Relaxed structures from a DFT study of gaseous SnCl2(OiPr); name: dichloro(isopropoxo)tin

They can include metastable forms and fragments. An ion may have rearranged or come apart. Learned potentials proposed many of the starting structures.

The neutral form of SnCl2(OiPr) (3 C, 2 Cl, 7 H, 1 O and 1 Sn atoms, doublet), relaxed in ωB97X-D3(BJ):
14
pbc="F F F"
Sn -1.989 -1.39 -0.885
Cl -4.187 -0.687 -1.128
Cl -1.851 -2.696 1.047
C 0.644 1.658 0.479
C 0.208 0.213 0.281
C 1.277 -0.63 -0.407
O -0.997 0.247 -0.497
H -0.16 2.238 0.954
H 1.538 1.706 1.121
H 0.881 2.121 -0.492
H -0.019 -0.235 1.266
H 2.214 -0.626 0.173
H 0.955 -1.682 -0.5
H 1.485 -0.235 -1.414

The cation of SnCl2(OiPr) (3 C, 2 Cl, 7 H, 1 O and 1 Sn atoms, charge +1, singlet), relaxed in ωB97X-D3(BJ):
14
pbc="F F F"
Sn 0.546 1.184 1.816
Cl 2.163 2.226 0.687
Cl 0.295 1.759 3.946
C -0.953 0.493 -1.136
C -0.631 -0.636 -0.178
C 0.689 -1.333 -0.441
O -0.652 -0.128 1.208
H -1.038 0.11 -2.164
H -0.146 1.25 -1.145
H -1.906 0.976 -0.873
H -1.454 -1.367 -0.155
H 0.683 -1.802 -1.436
H 0.876 -2.12 0.305
H 1.528 -0.612 -0.433

The anion of SnCl2(OiPr) (3 C, 2 Cl, 7 H, 1 O and 1 Sn atoms, charge -1, singlet), relaxed in ωB97X-D3(BJ):
14
pbc="F F F"
Sn -2.407 -1.104 -1.136
Cl -3.316 0.215 0.76
Cl -1.634 -2.989 0.279
C 0.3 1.579 0.188
C 0.134 0.07 0
C 1.48 -0.649 -0.103
O -0.62 -0.176 -1.165
H -0.691 2.049 0.283
H 0.887 1.811 1.094
H 0.813 2.015 -0.687
H -0.391 -0.324 0.892
H 2.1 -0.476 0.795
H 1.312 -1.731 -0.211
H 2.034 -0.29 -0.989

The neutral form of SnCl(OiPr) (3 C, 1 Cl, 7 H, 1 O and 1 Sn atoms, singlet), relaxed in ωB97X-D3(BJ):
13
pbc="F F F"
Sn -1.474 2.586 -0.718
Cl -1.285 1.507 -2.827
C 1.282 0.052 -0.333
C -0.193 -0.104 0.022
C -0.416 -1.069 1.18
O -0.731 1.167 0.394
H 1.401 0.733 -1.19
H 1.839 0.461 0.526
H 1.724 -0.919 -0.607
H -0.729 -0.477 -0.868
H 0.111 -0.714 2.08
H -1.488 -1.147 1.416
H -0.041 -2.074 0.927

The cation of SnCl(OiPr) (3 C, 1 Cl, 7 H, 1 O and 1 Sn atoms, charge +1, doublet), relaxed in ωB97X-D3(BJ):
13
pbc="F F F"
Sn -1.782 0.401 -2.312
Cl -0.96 -1.738 -2.49
C 0.836 0.994 -0.365
C -0.252 0.418 0.523
C 0.109 -0.97 1.165
O -1.456 0.235 -0.114
H 1.099 0.286 -1.17
H 0.521 1.961 -0.795
H 1.753 1.183 0.212
H -0.482 1.057 1.407
H 1.005 -0.807 1.782
H 0.324 -1.689 0.363
H -0.715 -1.333 1.792

The anion of SnCl(OiPr) (3 C, 1 Cl, 7 H, 1 O and 1 Sn atoms, charge -1, doublet), relaxed in ωB97X-D3(BJ):
13
pbc="F F F"
Sn 1.353 0.831 -2.647
Cl 0.049 2.901 -2.048
C -0.092 0.782 1.068
C -0.048 -0.146 -0.148
C -0.285 -1.607 0.249
O 1.189 -0.033 -0.797
H 0.056 1.821 0.739
H -1.059 0.712 1.6
H 0.718 0.516 1.769
H -0.878 0.157 -0.824
H -0.27 -2.248 -0.647
H -1.254 -1.741 0.763
H 0.521 -1.945 0.924
